Relaxed structures from a DFT study of Hf(NEt2)4 adsorbed on amorphous SiO2 with 4.1 F per nm²

They can include metastable forms and reference structures, such as a clean host or a free molecule. Learned potentials proposed many of the starting structures, and made any amorphous part.

A slab (C16F6H46HfN4O54Si29), relaxed in r2SCAN+rVV10 with the first 34 atoms held:
156
Lattice="12.0481 0 0 -0.1842 12.0409 0 0 0 34" pbc="T T F"
H 6.495 8.504 5
H 1.397 2.37 5.221
H 5.891 4.253 5.189
H 11.44 11.547 5.236
O 0.269 11.591 5.618
O 0.771 2.226 5.933
O 8.161 3.645 6.092
H 10.633 4.226 6.212
Si 6.606 3.958 6.436
Si 6.571 8.685 6.449
Si 0.771 0.764 6.654
O 7.192 10.182 6.744
H 2.94 4.14 6.884
Si 9.444 3.98 7.027
O 5.941 2.668 7.147
O 7.549 7.546 7.092
O 5.076 8.57 7.086
O 2.237 0.405 7.21
O 6.488 5.182 7.481
O 9.145 0.083 7.704
O 11.695 0.874 7.784
O 9.067 5.368 7.81
O 3.884 10.753 7.875
O 9.703 2.679 7.951
Si 7.654 6.183 7.968
Si 7.948 10.878 8
Si 3.326 0.06 8.346
Si 10.2 1.178 8.301
Si 4.285 9.267 8.312
O 8.806 9.659 8.647
O 2.967 8.441 8.835
O 6.863 11.426 9.101
O 5.329 9.28 9.562
O 2.308 11.819 9.685
Si 2.969 4.293 8.345
O 2.9 5.883 8.517
O 4.458 1.171 8.65
Si 5.335 2.524 8.649
O 4.36 3.759 8.976
O 1.781 3.566 9.181
O 7.234 6.49 9.481
Si 2.852 7.04 9.614
O 6.507 2.603 9.771
O 10.351 1.122 9.909
Si 9.204 9.438 10.235
O 1.462 6.923 10.428
O 11.649 3.362 10.542
O 4.181 7.003 10.557
Si 1.22 3.344 10.691
O 8.977 7.909 10.722
O 10.683 9.904 10.655
Si 7.114 11.466 10.709
O 8.97 3.179 10.796
Si 10.409 2.404 10.912
Si 7.615 7.06 10.923
Si 4.99 8.382 10.894
Si 7.547 2.41 10.985
Si 1.982 0.257 11.149
O 7.951 0.849 11.061
O 8.165 10.326 11.091
O 1.75 1.882 11.219
O 6.413 7.968 11.539
O 0.449 11.513 11.562
O 1.641 4.615 11.655
O 5.877 11.303 11.741
Si 1.127 6.183 11.832
O 3.997 9.267 11.768
O 7.798 5.788 11.899
Si 11.349 10.472 12.036
O 11.575 6.115 12.161
O 2.948 11.783 12.171
O 10.695 1.885 12.408
O 6.927 2.73 12.453
Si 3.34 10.325 12.79
O 11.808 9.202 12.928
O 10.258 11.338 12.905
O 1.735 7.16 12.991
Si 8.237 5.561 13.416
O 2.092 9.636 13.439
Si 5.874 11.29 13.378
Si 10.197 0.789 13.469
F 8.791 4.1 13.607
Si 11.031 6.188 13.687
Si 7.246 1.895 13.821
O 9.459 6.539 13.76
Si 0.976 8.45 13.809
O 8.68 1.152 13.88
F 7.094 10.441 13.901
O 4.506 10.63 13.883
O 6.141 0.735 13.973
F 11.249 4.757 14.323
F 7.03 5.794 14.383
O 11.856 7.271 14.544
H 4.014 4.082 14.743
H 2.164 5.627 14.652
H 3.662 7.946 14.676
F 11.067 0.938 14.779
H 1.524 4.007 14.802
F 7.046 2.841 15.057
H 0.706 10.856 15.069
C 2.071 4.79 15.346
H 8.675 8.03 15.487
H 11.372 9.845 15.46
N 1.191 8.872 15.644
C 3.472 4.277 15.671
H 2.9 10.136 15.675
C 3.558 8.085 15.754
C 0.337 10.107 15.78
C 2.574 9.185 16.103
H 3.448 3.345 16.237
H 9.614 4.416 16.198
H 4.046 5.007 16.247
H 3.257 7.128 16.188
H 4.543 8.328 16.153
H 1.035 2.415 16.36
N 1.296 5.243 16.5
C 8.465 8.177 16.545
H 8.154 5.328 16.596
H 11.531 3.178 16.684
H 8.027 9.17 16.672
Hf 0.377 7.023 16.769
H 7.721 7.442 16.855
C 9.002 4.791 17.02
C 0.461 2.958 17.114
H 10.407 8.882 17.075
H 11.63 11.557 17.14
H 2.536 9.302 17.188
C 0.302 10.737 17.16
N 10.479 6.813 17.298
C 9.738 8.063 17.38
H 1.269 11.155 17.44
H 8.611 3.929 17.566
C 1.166 4.237 17.552
C 9.837 5.675 17.944
H 0 10.032 17.934
H 0.325 2.292 17.969
H 2.154 3.987 17.965
H 2.96 6.466 18.201
H 0.613 4.69 18.382
H 10.61 5.049 18.404
H 9.489 8.273 18.434
N 1.172 7.428 18.634
H 9.212 6.039 18.773
C 2.523 7.031 19.028
H 3.171 7.912 19.17
H 11.517 8.402 19.327
H 1.453 9.991 19.634
C 0.434 8.067 19.719
H 1.952 5.292 20.198
C 2.598 6.167 20.287
H 3.622 5.821 20.435
C 1.139 9.254 20.375
H 0.187 7.335 20.503
H 2.027 8.945 20.929
H 0.467 9.747 21.081
H 2.302 6.713 21.183

A slab (C16F6H46HfN4O54Si29), relaxed in r2SCAN+rVV10 with the first 34 atoms held:
156
Lattice="12.0481 0 0 -0.1842 12.0409 0 0 0 34" pbc="T T F"
H 6.495 8.504 5
H 1.397 2.37 5.221
H 5.891 4.253 5.189
H 11.44 11.547 5.236
O 0.269 11.591 5.618
O 0.771 2.226 5.933
O 8.161 3.645 6.092
H 10.633 4.226 6.212
Si 6.606 3.958 6.436
Si 6.571 8.685 6.449
Si 0.771 0.764 6.654
O 7.192 10.182 6.744
H 2.94 4.14 6.884
Si 9.444 3.98 7.027
O 5.941 2.668 7.147
O 7.549 7.546 7.092
O 5.076 8.57 7.086
O 2.237 0.405 7.21
O 6.488 5.182 7.481
O 9.145 0.083 7.704
O 11.695 0.874 7.784
O 9.067 5.368 7.81
O 3.884 10.753 7.875
O 9.703 2.679 7.951
Si 7.654 6.183 7.968
Si 7.948 10.878 8
Si 3.326 0.06 8.346
Si 10.2 1.178 8.301
Si 4.285 9.267 8.312
O 8.806 9.659 8.647
O 2.967 8.441 8.835
O 6.863 11.426 9.101
O 5.329 9.28 9.562
O 2.308 11.819 9.685
Si 3.009 4.291 8.328
O 2.999 5.886 8.469
O 4.471 1.163 8.659
Si 5.358 2.516 8.659
O 4.38 3.746 8.989
O 1.8 3.57 9.132
O 7.31 6.453 9.52
Si 2.845 7.023 9.573
O 6.542 2.626 9.773
O 10.347 1.094 9.903
Si 9.184 9.479 10.223
O 1.399 6.806 10.279
O 10.663 10.017 10.507
O 11.738 3.269 10.553
O 4.129 7.036 10.577
Si 1.307 3.303 10.655
O 9.007 7.963 10.736
Si 7.102 11.495 10.71
O 9.052 3.181 10.762
Si 10.461 2.359 10.919
Si 4.974 8.394 10.92
O 7.957 0.872 11.046
Si 7.614 2.446 10.969
Si 7.666 7.079 10.957
Si 2.003 0.283 11.137
O 8.147 10.349 11.1
O 1.968 1.917 11.21
O 0.319 11.808 11.357
O 6.407 7.947 11.521
O 1.712 4.579 11.599
Si 1.184 6.116 11.736
O 5.854 11.361 11.74
Si 11.41 10.605 11.813
O 4.008 9.252 11.886
O 7.991 5.926 12.034
O 11.72 6.094 12.347
O 2.749 11.598 12.25
O 10.726 1.826 12.412
O 0.223 9.352 12.362
O 7.085 2.814 12.458
H 4.377 3.896 12.628
H 4.231 5.649 12.743
O 1.933 7.186 12.718
O 10.358 11.256 12.879
Si 3.36 10.273 12.966
C 4.414 4.74 13.321
Si 1.141 8.47 13.367
Si 5.894 11.388 13.384
Si 10.246 0.707 13.464
Si 8.548 5.687 13.515
F 9.179 4.242 13.586
H 3.695 2.096 13.702
H 5.417 4.793 13.744
O 8.716 1.056 13.821
Si 7.359 1.932 13.801
O 6.179 0.845 13.943
Si 11.311 6.477 13.887
O 9.719 6.721 13.921
O 2.276 9.49 13.889
F 7.113 10.525 13.874
O 4.539 10.75 13.949
H 2.382 4.528 14.041
H 1.253 2.625 14.163
H 1.607 0.9 14.302
O 0.086 7.781 14.4
C 3.401 4.588 14.451
F 7.393 5.807 14.557
C 1.815 1.883 14.736
C 3.313 2.168 14.732
F 11.065 0.843 14.794
F 11.667 5.262 14.818
F 7.302 2.894 15.033
H 3.413 5.503 15.055
H 3.822 1.379 15.292
N 3.657 3.451 15.321
H 5.075 6.957 15.377
H 1.427 1.887 15.756
C 4.941 7.264 16.417
H 1.427 4.873 16.469
H 5.026 8.352 16.467
H 5.925 1.67 16.676
H 3.929 6.995 16.734
H 4.067 11.809 16.797
H 6.983 6.888 16.932
H 5.761 11.29 16.857
H 7.947 4.862 17.015
Hf 4.274 3.864 17.225
N 5.889 5.155 17.339
C 5.985 6.606 17.304
C 4.982 11.841 17.392
C 1.428 5.196 17.512
H 1.308 6.292 17.497
C 5.616 1.238 17.639
H 7.081 3.455 17.598
C 7.156 4.542 17.715
H 11.351 4.831 17.69
N 2.711 4.821 18.079
N 4.598 2.111 18.209
H 0.318 3.487 18.241
C 0.225 4.575 18.217
H 6.529 1.222 18.257
H 5.914 7.039 18.316
H 4.795 11.311 18.328
C 7.608 4.84 19.143
H 3.568 7.236 19.118
H 0.127 4.931 19.245
H 3.5 0.688 19.312
H 7.783 5.906 19.294
H 8.539 4.314 19.371
C 4.006 1.653 19.455
C 2.936 5.194 19.47
H 1.863 7.085 19.564
H 3.219 2.362 19.728
H 3.938 4.835 19.757
C 2.864 6.692 19.75
H 6.847 4.517 19.858
H 2.238 4.666 20.138
H 5.761 0.779 20.41
C 4.997 1.532 20.61
H 5.502 2.485 20.783
H 3.109 6.895 20.795
H 4.481 1.243 21.528

The free adsorbate (C16H40HfN4), relaxed in r2SCAN+rVV10:
61
C16H40HfN4
Hf -0.018 0.081 0.018
C 2.647 -2.357 -2.058
C 1.196 -1.891 -2.127
N 0.583 -1.66 -0.829
C 0.501 -2.825 0.045
C -0.301 -3.992 -0.523
H 3.25 -1.647 -1.487
H 2.738 -3.335 -1.583
H 3.071 -2.438 -3.061
H 1.149 -0.949 -2.682
H 0.613 -2.619 -2.71
H 1.504 -3.182 0.329
H 0.035 -2.503 0.989
H -1.299 -3.667 -0.821
H 0.188 -4.423 -1.398
H -0.401 -4.784 0.222
C 2.25 -1.367 3.209
C 2.217 -0.338 2.082
N 0.905 0.246 1.833
C 0.301 0.915 2.976
C 1.085 2.124 3.479
H 3.233 -1.841 3.258
H 1.501 -2.145 3.045
H 2.057 -0.912 4.182
H 2.966 0.441 2.292
H 2.547 -0.82 1.155
H 0.147 0.213 3.81
H -0.703 1.241 2.684
H 1.226 2.85 2.675
H 2.07 1.84 3.853
H 0.552 2.614 4.296
C 2.8 1.993 -0.511
C 1.654 2.444 -1.397
N 0.494 1.581 -1.279
C -0.472 1.788 -2.353
C -1.108 3.176 -2.38
H 2.509 2.014 0.541
H 3.1 0.97 -0.756
H 3.667 2.642 -0.641
H 1.989 2.451 -2.448
H 1.405 3.488 -1.154
H -1.269 1.037 -2.256
H 0.009 1.597 -3.327
H -0.369 3.947 -2.6
H -1.882 3.23 -3.148
H -1.563 3.409 -1.415
C -3.816 1.733 -0.237
C -2.692 1.269 0.687
N -2.041 0.027 0.306
C -2.909 -1.14 0.259
C -3.374 -1.514 -1.147
H -3.464 1.822 -1.266
H -4.196 2.706 0.083
H -4.651 1.031 -0.222
H -1.926 2.059 0.725
H -3.092 1.193 1.713
H -3.78 -0.979 0.91
H -2.381 -2.004 0.684
H -3.987 -2.419 -1.13
H -2.506 -1.702 -1.784
H -3.956 -0.713 -1.603
